Relaxed point defects in LaLuS2Se (Pnma)

Each is one defect in a periodic cell, named by the atoms that it adds and removes. Nearby atoms may have rearranged, and its site needn't be the most stable one. Unless it was free, the lattice is the bulk crystal's, which may come from another functional.

One S vacancy (La16Lu16S31Se16, charge +2), loosely relaxed in r2SCAN:
79
Lattice="0 9.7545 -6.7696 0 9.7545 6.7696 15.1006 0 0" pbc="T T T"
Lu 9.443 9.836 -6.158
S 3.332 9.112 -6.069
Se 14.448 9.169 -5.244
S 1.52 12.152 -5.095
Se 6.923 9.257 -4.916
La 4.749 7.158 -4.363
Lu 1.649 9.751 -4.133
S 10.859 9.128 -3.995
La 6.58 12.326 -3.98
S 13.011 12.188 -3.631
S 2.224 7.381 -3.12
La 8.684 7.347 -2.941
S 4.234 4.28 -2.803
Lu 13.189 4.991 -2.781
Lu 13.183 9.667 -2.768
S 4.227 13.688 -2.768
Lu 13.203 14.715 -2.795
La 10.41 12.2 -2.581
Se 8.082 4.365 -1.81
S 5.924 7.424 -1.76
Se 8.096 10.352 -1.78
Se 8.129 14.057 -1.825
S 13.625 7.334 -1.708
Se 0.55 4.344 -1.575
Se 0.646 10.332 -1.637
Se 0.537 14.044 -1.589
S 5.995 17.039 -1.647
La 2.817 2.461 -0.864
Lu 5.629 5.034 -0.651
Lu 5.664 14.636 -0.687
S 11.794 4.283 -0.618
S 11.817 10.412 -0.622
La 2.748 12.27 -0.567
S 11.783 14.016 -0.617
La 1.122 17.015 -0.511
La 1.171 7.342 -0.44
Lu 5.838 9.629 -0.383
S 9.698 7.35 -0.276
S 9.578 17.06 -0.175
S 5.438 2.481 0.194
S 5.447 12.131 0.213
La 13.925 2.466 0.429
La 13.909 12.221 0.491
Lu 9.461 4.851 0.573
S 3.328 5.529 0.645
S 3.36 9.205 0.57
Lu 9.534 9.854 0.61
Lu 9.457 14.503 0.622
S 3.278 15.144 0.563
La 12.315 7.298 0.827
La 12.225 17.021 0.782
S 9.144 2.472 1.617
Se 14.582 5.436 1.6
Se 14.562 9.201 1.575
Se 14.546 15.232 1.592
S 9.059 12.172 1.703
Se 6.989 15.13 1.737
Se 7 5.484 1.768
Se 7.076 9.167 1.887
S 1.437 12.209 1.864
La 4.729 7.334 2.577
Lu 1.917 4.722 2.779
S 10.865 5.507 2.76
S 10.878 9.104 2.768
Lu 1.895 9.807 2.802
Lu 1.857 14.601 2.821
S 10.846 15.258 2.772
La 6.406 12.211 2.966
S 12.98 12.21 3.17
S 2.135 7.267 3.606
La 8.732 7.301 3.883
Lu 13.199 9.678 3.987
S 4.239 10.37 4.002
La 10.366 12.208 4.24
S 13.582 7.313 5.037
Se 8.088 10.332 4.997
Se 0.567 10.297 5.188
S 11.769 10.376 6.144
Lu 5.645 9.679 6.167

One Se vacancy (La16Lu16S32Se15, charge +2), loosely relaxed in r2SCAN:
79
Lattice="0 9.7545 -6.7696 0 9.7545 6.7696 15.1006 0 0" pbc="T T T"
S 3.348 9.011 -6.22
Lu 9.402 9.833 -6.206
Se 14.561 9.192 -5.092
S 1.517 12.156 -5.085
Se 6.96 9.179 -4.976
La 4.746 7.241 -4.168
Lu 2.043 9.792 -4.215
S 10.778 9.078 -4.046
La 6.389 12.196 -3.849
S 13.034 12.119 -3.562
S 2.111 7.387 -3.058
La 8.671 7.3 -2.907
Lu 12.94 9.594 -2.862
S 4.245 4.28 -2.777
Lu 13.192 14.68 -2.795
Lu 13.187 5.057 -2.727
S 4.128 10.449 -2.722
S 4.254 14.022 -2.728
La 10.341 12.258 -2.571
Se 8.113 4.308 -1.792
Se 8.096 10.339 -1.812
Se 8.116 14.086 -1.801
S 13.74 7.419 -1.675
Se 0.548 4.301 -1.583
S 6.022 7.318 -1.645
Se 0.52 13.843 -1.612
La 2.836 2.449 -0.875
La 2.926 12.32 -0.666
S 11.808 4.285 -0.591
Lu 5.681 4.944 -0.602
Lu 5.654 9.683 -0.621
S 11.784 10.437 -0.643
S 11.786 14.058 -0.605
Lu 5.713 14.768 -0.623
La 1.154 17 -0.517
La 1.23 7.119 -0.316
S 9.646 17.071 -0.26
S 9.701 7.324 -0.239
S 5.424 2.424 0.235
S 5.518 12.222 0.227
La 13.935 2.397 0.457
Lu 9.449 4.795 0.61
S 3.25 9.166 0.551
Lu 9.452 9.854 0.592
La 13.827 12.328 0.611
Lu 9.446 14.558 0.626
S 3.31 15.204 0.606
S 3.351 5.439 0.66
La 12.27 17.06 0.727
La 12.307 7.308 0.825
Se 14.574 9.283 1.44
Se 14.568 5.393 1.615
Se 14.55 15.242 1.612
S 9.061 2.43 1.659
S 9.098 12.201 1.686
Se 7 5.442 1.798
Se 6.994 9.191 1.769
S 1.461 12.226 1.752
Se 7.008 15.195 1.811
La 4.735 7.33 2.55
S 10.896 9.12 2.739
Lu 1.934 4.723 2.813
S 10.879 5.481 2.767
Lu 1.888 9.841 2.757
Lu 1.89 14.592 2.808
S 10.876 15.284 2.768
La 6.423 12.193 2.933
S 13.042 12.243 3.267
S 2.081 7.284 3.56
La 8.714 7.316 3.814
Lu 13.219 9.666 3.964
S 4.232 10.377 3.972
La 10.388 12.216 4.221
Se 8.114 10.33 4.936
S 13.635 7.292 4.989
S 6.052 7.342 5.058
Se 0.567 10.281 5.19
Lu 5.686 9.682 6.132
S 11.796 10.339 6.14

One La vacancy (La15Lu16S32Se16, charge -3), loosely relaxed in r2SCAN:
79
Lattice="0 9.7545 -6.7696 0 9.7545 6.7696 15.1006 0 0" pbc="T T T"
S 3.275 9.213 -6.177
Lu 9.478 9.844 -6.175
Se 14.55 9.194 -5.164
S 1.481 12.192 -5.065
Se 7.059 9.188 -5.02
La 4.729 7.438 -4.178
S 10.868 9.108 -4.008
Lu 1.923 9.903 -3.877
La 6.395 12.192 -3.828
S 12.942 12.192 -3.647
S 2.114 7.327 -3.122
La 8.676 7.318 -2.948
S 4.348 10.27 -2.918
S 4.35 14.117 -2.92
S 4.258 4.238 -2.77
Lu 13.203 4.933 -2.798
Lu 13.247 9.68 -2.728
Lu 13.245 14.702 -2.729
La 10.363 12.193 -2.519
Se 8.109 4.304 -1.804
Se 8.075 10.32 -1.789
Se 8.079 14.071 -1.794
S 13.534 7.284 -1.716
Se 0.539 4.311 -1.6
S 6.053 7.339 -1.634
Se 0.549 10.3 -1.561
Se 0.543 14.083 -1.564
S 6.051 17.046 -1.634
La 2.829 2.443 -0.81
S 11.79 4.217 -0.636
Lu 5.635 4.968 -0.625
Lu 5.477 9.754 -0.6
S 11.796 10.395 -0.6
S 11.794 13.988 -0.596
Lu 5.478 14.63 -0.602
La 1.138 7.299 -0.454
La 1.139 17.085 -0.455
S 9.708 7.306 -0.283
S 9.706 17.077 -0.284
S 5.461 2.437 0.237
S 5.317 12.192 0.252
La 14.199 12.192 0.413
La 13.959 2.438 0.459
Lu 9.474 4.786 0.598
S 3.276 5.42 0.592
Lu 9.428 9.819 0.579
Lu 9.424 14.565 0.579
S 3.319 8.928 0.682
S 3.319 15.459 0.681
La 12.295 7.315 0.843
La 12.294 17.07 0.841
Se 14.552 5.437 1.608
Se 14.558 9.171 1.604
S 9.074 12.191 1.629
Se 14.563 15.214 1.607
S 9.09 2.436 1.68
Se 7.053 5.439 1.75
Se 6.987 9.163 1.77
S 1.579 12.189 1.774
Se 6.979 15.219 1.773
La 4.731 7.195 2.59
Lu 1.942 9.856 2.74
Lu 1.946 14.524 2.736
S 10.869 5.523 2.76
S 10.852 9.124 2.759
La 6.366 12.191 2.815
S 10.85 15.257 2.754
Lu 1.922 4.725 2.894
S 12.958 12.192 3.066
S 2.118 7.3 3.649
La 8.673 7.315 3.82
Lu 13.206 9.696 3.971
S 4.253 10.394 4.003
La 10.367 12.188 4.165
Se 8.103 10.329 4.969
S 13.536 7.345 5.052
Se 0.544 10.317 5.174
Lu 5.634 9.66 6.148
S 11.796 10.408 6.132

One Lu vacancy (La16Lu15S32Se16, charge -3), relaxed in r2SCAN:
79
Lattice="0 9.7545 -6.7696 0 9.7545 6.7696 15.1006 0 0" pbc="T T T"
S 3.377 9.229 -6.311
Lu 9.481 9.852 -6.174
Se 14.49 9.179 -5.212
Se 7.049 9.196 -5.021
S 1.492 12.157 -4.998
La 4.537 7.662 -4.184
S 10.831 9.121 -3.996
La 6.396 12.162 -3.827
S 12.957 12.207 -3.606
S 2.055 7.268 -3.118
La 8.655 7.317 -2.959
Lu 13.232 4.928 -2.772
Lu 13.285 9.67 -2.834
S 4.394 10.363 -2.767
S 4.234 4.127 -2.705
S 4.235 13.996 -2.748
Lu 13.213 14.72 -2.744
La 10.375 12.172 -2.532
Se 8.108 4.319 -1.798
Se 8.118 10.317 -1.777
Se 8.082 14.05 -1.776
S 6.024 7.313 -1.684
S 13.544 7.298 -1.737
S 6.071 17.043 -1.696
Se 0.548 4.253 -1.582
Se 0.563 14.084 -1.578
Se 0.458 10.293 -1.519
La 2.753 12.007 -1.043
La 2.834 2.347 -0.655
S 11.786 4.238 -0.608
Lu 5.629 4.955 -0.62
Lu 5.666 9.672 -0.611
S 11.785 10.355 -0.629
S 11.76 13.982 -0.611
La 1.147 7.326 -0.536
Lu 5.584 14.721 -0.544
S 9.67 7.312 -0.266
S 9.692 17.077 -0.267
La 1.186 17.22 -0.338
S 5.523 2.438 0.229
S 5.332 12.196 0.273
La 14.01 12.144 0.417
La 14.036 2.407 0.523
Lu 9.453 4.799 0.606
S 3.325 5.511 0.629
S 3.317 9.096 0.591
Lu 9.467 9.832 0.605
Lu 9.403 14.576 0.618
S 3.333 15.415 0.683
La 12.289 7.325 0.808
La 12.316 17.072 0.861
Se 14.527 5.46 1.607
Se 14.545 9.161 1.64
S 1.587 12.193 1.636
Se 14.566 15.161 1.609
S 9.093 2.447 1.683
S 9.057 12.196 1.652
Se 6.998 5.45 1.791
Se 7.026 9.169 1.793
Se 6.948 15.254 1.818
La 4.705 7.317 2.57
Lu 1.878 4.733 2.751
S 10.867 5.519 2.762
S 10.862 9.108 2.763
Lu 1.921 9.846 2.758
Lu 1.961 14.556 2.814
S 10.846 15.244 2.78
La 6.383 12.198 2.92
S 12.964 12.179 3.107
S 2.127 7.316 3.661
La 8.7 7.301 3.827
S 4.286 10.357 3.928
Lu 13.197 9.671 4.009
La 10.377 12.218 4.194
Se 8.132 10.335 4.949
S 13.594 7.32 5.074
Se 0.548 10.344 5.148
Lu 5.659 9.656 6.111
S 11.771 10.428 6.124

One interstitial S atom (La16Lu16S33Se16, charge -2), loosely relaxed in r2SCAN:
81
Lattice="0 9.7545 -6.7696 0 9.7545 6.7696 15.1006 0 0" pbc="T T T"
S 3.323 9.127 -6.137
Lu 9.558 10.086 -6.078
Se 14.534 9.2 -5.199
Se 7 9.125 -4.958
S 1.503 12.193 -5.047
S 8.411 12.19 -4.943
La 4.758 7.322 -4.183
S 10.872 9.118 -3.968
Lu 1.87 9.828 -4.007
La 6.122 12.19 -3.644
S 13.232 12.192 -3.33
S 2.124 7.306 -3.159
Lu 13.254 4.993 -2.921
La 8.723 7.312 -2.912
Lu 13.208 9.656 -2.769
La 10.365 12.188 -2.845
Lu 13.21 14.727 -2.767
S 4.257 4.237 -2.747
S 4.157 10.3 -2.679
S 4.161 14.084 -2.679
Se 8.139 4.277 -1.764
S 13.691 7.318 -1.778
Se 8.09 10.315 -1.773
Se 8.096 14.071 -1.777
Se 0.549 4.3 -1.627
S 6.039 7.292 -1.642
Se 0.604 10.287 -1.578
Se 0.601 14.094 -1.578
S 6.04 17.092 -1.643
La 2.792 2.438 -0.828
S 11.851 4.515 -0.84
La 2.807 12.193 -0.79
Lu 5.696 4.928 -0.557
Lu 5.688 9.64 -0.56
S 11.778 10.35 -0.641
S 11.779 14.032 -0.636
Lu 5.692 14.742 -0.56
La 1.184 7.299 -0.463
La 1.185 17.081 -0.464
S 9.606 7.251 -0.204
S 9.611 17.132 -0.207
S 5.45 12.191 0.221
S 5.336 2.437 0.315
La 13.923 12.191 0.32
La 13.823 2.438 0.488
S 3.326 5.505 0.634
S 3.344 9.114 0.648
Lu 9.469 9.823 0.584
Lu 9.467 14.56 0.584
S 3.348 15.272 0.65
Lu 9.555 4.542 0.695
La 12.255 7.26 0.69
La 12.257 17.117 0.689
S 11.104 2.438 1.155
Se 14.596 9.142 1.494
Se 14.604 15.242 1.5
Se 14.539 5.43 1.576
S 1.481 12.193 1.708
S 9.12 12.19 1.715
Se 6.993 5.499 1.815
Se 7.014 9.215 1.837
Se 7.011 15.168 1.839
La 4.758 7.314 2.586
S 10.893 9.052 2.69
S 10.89 15.331 2.688
Lu 1.875 4.799 2.767
S 10.873 5.507 2.804
Lu 1.917 9.839 2.776
Lu 1.922 14.542 2.779
La 6.457 12.191 2.949
S 12.991 12.194 3.037
S 2.125 7.322 3.611
Lu 13.257 9.64 3.847
La 8.725 7.318 3.854
S 4.253 10.392 4.022
La 10.446 12.189 4.259
S 13.692 7.312 4.991
Se 8.133 10.355 5.008
Se 0.554 10.324 5.144
S 11.853 10.119 5.925
Lu 5.695 9.699 6.214

One interstitial Se atom (La16Lu16S32Se17, charge -2), loosely relaxed in r2SCAN:
81
Lattice="0 9.7545 -6.7696 0 9.7545 6.7696 15.1006 0 0" pbc="T T T"
S 3.323 9.114 -6.134
Lu 9.499 10.013 -6.083
Se 14.542 9.208 -5.209
S 1.542 12.193 -5.053
Se 6.982 9.122 -4.946
S 8.415 12.191 -4.947
La 4.753 7.303 -4.175
S 10.867 9.118 -3.966
Lu 1.875 9.824 -4.002
La 6.128 12.191 -3.641
S 13.233 12.194 -3.358
S 2.119 7.305 -3.155
Lu 13.247 5.013 -2.928
La 8.728 7.314 -2.903
S 4.256 4.243 -2.753
Lu 13.208 9.667 -2.781
La 10.358 12.189 -2.843
Lu 13.21 14.718 -2.777
S 4.157 10.305 -2.675
S 4.163 14.08 -2.671
Se 8.125 4.281 -1.763
S 13.723 7.336 -1.798
Se 8.091 10.327 -1.765
Se 8.099 14.059 -1.771
Se 0.553 4.295 -1.628
S 6.035 7.296 -1.636
Se 0.601 10.304 -1.583
Se 0.6 14.077 -1.585
S 6.035 17.09 -1.637
S 11.828 4.634 -0.858
La 2.818 2.438 -0.85
La 2.811 12.191 -0.783
Lu 5.682 4.935 -0.556
Lu 5.69 9.648 -0.559
S 11.781 10.358 -0.645
S 11.783 14.024 -0.64
Lu 5.699 14.737 -0.558
La 1.184 7.31 -0.458
La 1.188 17.07 -0.459
S 9.585 7.283 -0.186
S 9.587 17.1 -0.191
S 5.45 12.193 0.232
S 5.344 2.436 0.31
La 13.919 12.191 0.34
La 13.946 2.437 0.447
S 3.327 5.52 0.636
S 3.343 9.122 0.649
Lu 9.475 9.852 0.601
Lu 9.474 14.53 0.6
S 3.348 15.262 0.648
Lu 9.499 4.614 0.689
La 12.259 7.26 0.658
La 12.259 17.116 0.656
Se 11.132 2.438 1.04
Se 14.593 9.147 1.491
Se 14.602 15.237 1.493
Se 14.55 5.42 1.567
S 1.475 12.192 1.716
Se 6.976 5.503 1.827
Se 7.017 9.22 1.838
S 9.143 12.19 1.786
Se 7.016 15.162 1.843
La 4.754 7.33 2.595
S 10.899 9.026 2.673
S 10.897 15.357 2.671
Lu 1.884 4.803 2.771
S 10.866 5.51 2.808
Lu 1.908 9.836 2.769
Lu 1.913 14.545 2.772
La 6.466 12.189 2.952
S 12.988 12.193 3.079
S 2.121 7.323 3.614
Lu 13.248 9.617 3.844
La 8.723 7.319 3.862
S 4.251 10.385 4.017
La 10.469 12.188 4.373
S 13.726 7.294 4.974
Se 8.117 10.352 5.01
Se 0.558 10.329 5.144
S 11.829 9.998 5.911
Lu 5.68 9.692 6.216

One interstitial La atom (La17Lu16S32Se16, charge +3), loosely relaxed in r2SCAN:
81
Lattice="0 9.7545 -6.7696 0 9.7545 6.7696 15.1006 0 0" pbc="T T T"
Lu 9.248 9.73 -6.282
S 3.312 9.113 -6.168
Se 14.516 9.326 -5.177
Se 6.952 9.194 -4.973
La 4.699 7.311 -4.201
S 10.896 9.395 -4.095
Lu 1.91 9.825 -3.987
La 6.287 12.191 -3.797
S 2.08 7.314 -3.176
S 13.149 12.194 -3.099
Lu 13.209 4.953 -2.865
La 8.652 7.373 -2.945
S 4.259 4.267 -2.826
S 4.227 10.363 -2.761
S 4.228 14.023 -2.76
Lu 13.228 9.601 -2.667
Lu 13.223 14.786 -2.672
La 10.307 12.185 -2.04
Se 8.072 4.306 -1.871
Se 8.095 10.279 -1.769
Se 8.096 14.101 -1.771
Se 0.608 4.323 -1.653
S 13.592 7.248 -1.687
S 6.048 7.318 -1.686
S 6.051 17.068 -1.684
Se 0.593 10.277 -1.568
Se 0.586 14.103 -1.572
La 2.957 2.436 -0.954
La 2.827 12.193 -0.822
S 11.748 4.22 -0.678
Lu 5.606 4.982 -0.636
Lu 5.639 9.653 -0.602
Lu 5.639 14.731 -0.601
La 1.188 7.303 -0.467
S 11.793 10.282 -0.496
S 11.788 14.097 -0.495
La 1.185 17.08 -0.468
S 9.712 7.303 -0.292
S 9.714 17.081 -0.289
S 5.479 2.438 0.211
La 14.492 2.439 0.235
S 5.46 12.192 0.194
La 13.975 12.19 0.403
Lu 9.241 4.903 0.492
S 3.319 5.52 0.602
S 3.319 9.118 0.589
S 3.319 15.271 0.591
Lu 9.419 9.742 0.682
Lu 9.415 14.637 0.679
La 12.304 7.242 0.837
La 12.307 17.131 0.841
La 11.543 2.435 1.489
S 9.096 12.19 1.528
Se 14.522 5.306 1.592
Se 14.552 9.136 1.572
Se 14.559 15.246 1.571
S 1.727 2.44 1.672
S 8.915 2.436 1.656
S 1.497 12.193 1.701
Se 6.943 5.433 1.804
Se 6.989 9.142 1.795
Se 6.983 15.236 1.799
La 4.694 7.327 2.575
S 10.891 5.229 2.676
Lu 1.911 9.826 2.701
Lu 1.914 14.556 2.704
Lu 1.912 4.806 2.785
S 10.855 9.002 2.806
S 10.849 15.367 2.803
La 6.386 12.19 2.863
S 12.972 12.193 3.105
S 2.076 7.318 3.595
La 8.654 7.253 3.828
Lu 13.207 9.677 3.907
S 4.256 10.362 3.943
La 10.33 12.193 4.09
Se 8.066 10.325 4.9
S 13.592 7.383 5.084
Se 0.614 10.304 5.117
Lu 5.603 9.647 6.135
S 11.743 10.415 6.084

One interstitial Lu atom (La16Lu17S32Se16, charge +3), loosely relaxed in r2SCAN:
81
Lattice="0 9.7545 -6.7696 0 9.7545 6.7696 15.1006 0 0" pbc="T T T"
S 3.299 9.151 -6.174
Lu 9.464 9.9 -6.214
Se 14.546 9.174 -5.185
S 9.015 12.184 -5.067
Se 6.987 9.214 -4.984
S 1.504 12.18 -5.039
La 4.676 7.314 -4.372
S 10.891 9.17 -4.042
Lu 1.872 9.841 -3.967
La 6.367 12.126 -3.802
S 12.965 12.184 -3.626
La 8.806 7.307 -3.362
S 2.148 7.315 -3.155
S 4.187 4.167 -2.773
Lu 13.252 4.986 -2.778
Lu 13.252 9.655 -2.789
S 4.191 10.462 -2.771
S 4.259 14.04 -2.803
Lu 13.204 14.696 -2.752
La 10.387 12.105 -2.563
Se 8.099 13.995 -1.825
Se 8.071 4.544 -1.68
S 5.748 7.316 -1.685
S 13.595 7.32 -1.678
Se 8.075 10.093 -1.69
Se 0.561 4.296 -1.58
Se 0.564 10.336 -1.576
Se 0.523 14.077 -1.568
S 6.078 17.073 -1.615
La 2.759 2.347 -0.804
La 2.762 12.283 -0.803
S 11.842 4.233 -0.612
Lu 5.429 4.833 -0.618
Lu 5.444 9.8 -0.619
S 11.848 10.398 -0.618
S 11.758 13.975 -0.633
Lu 5.653 14.692 -0.649
La 1.164 7.316 -0.469
S 9.984 7.316 -0.465
La 1.125 17.072 -0.449
S 9.575 17.064 -0.07
Lu 7.578 7.306 -0.022
S 5.4 2.419 0.289
S 5.404 12.215 0.284
La 13.958 2.42 0.475
La 13.96 12.216 0.475
Lu 9.445 14.471 0.555
S 3.303 15.234 0.588
Lu 9.651 4.682 0.669
S 3.274 5.523 0.67
S 3.281 9.113 0.665
Lu 9.655 9.948 0.655
La 12.294 17.064 0.794
La 12.418 7.314 0.926
Se 14.558 5.412 1.605
Se 14.562 9.223 1.599
Se 14.545 15.215 1.589
S 1.507 12.206 1.731
S 9.012 12.19 1.709
Se 7.024 5.463 1.797
Se 7.034 9.16 1.789
Se 6.976 15.159 1.784
La 4.642 7.319 2.694
S 10.886 15.204 2.726
Lu 1.854 4.77 2.801
S 10.865 5.543 2.801
S 10.862 9.086 2.793
Lu 1.867 9.863 2.797
Lu 1.873 14.551 2.794
La 6.364 12.248 2.967
S 12.962 12.211 3.141
S 2.046 7.315 3.634
La 8.753 7.315 3.986
Lu 13.197 9.702 3.994
S 4.264 10.342 3.975
La 10.383 12.278 4.211
S 13.551 7.321 5.031
Se 8.092 10.392 4.955
Se 0.523 10.307 5.194
Lu 5.654 9.694 6.146
S 11.763 10.408 6.132
